Relaxed crystal structures

NiP3 (Im-3), relaxed in PBE:
{"group": "Im-3", "cell": {"a": 7.836}, "sites": [["Ni", "8c", 0.25, 0.25, 0.25], ["P", "24g", 0, 0.1433, 0.356]]}

NiP2 (P21/c), relaxed in PBE:
{"group": "P2_1/c", "cell": {"a": 8.469, "b": 5.47, "c": 5.505, "beta": 104.51}, "sites": [["Ni", "2a", 0, 0, 0], ["Ni", "4e", 0.3301, 0.0019, 0.6236], ["P", "4e", 0.0752, 0.6156, 0.9115], ["P", "4e", 0.2589, 0.3846, 0.4831], ["P", "4e", 0.4054, 0.6249, 0.7775]]}

NiP2 (Pnma), relaxed in PBE:
{"group": "Pnma", "cell": {"a": 5.637, "b": 5.731, "c": 5.614}, "sites": [["Ni", "4a", 0, 0, 0], ["P", "8d", 0.8635, 0.0507, 0.6357]]}
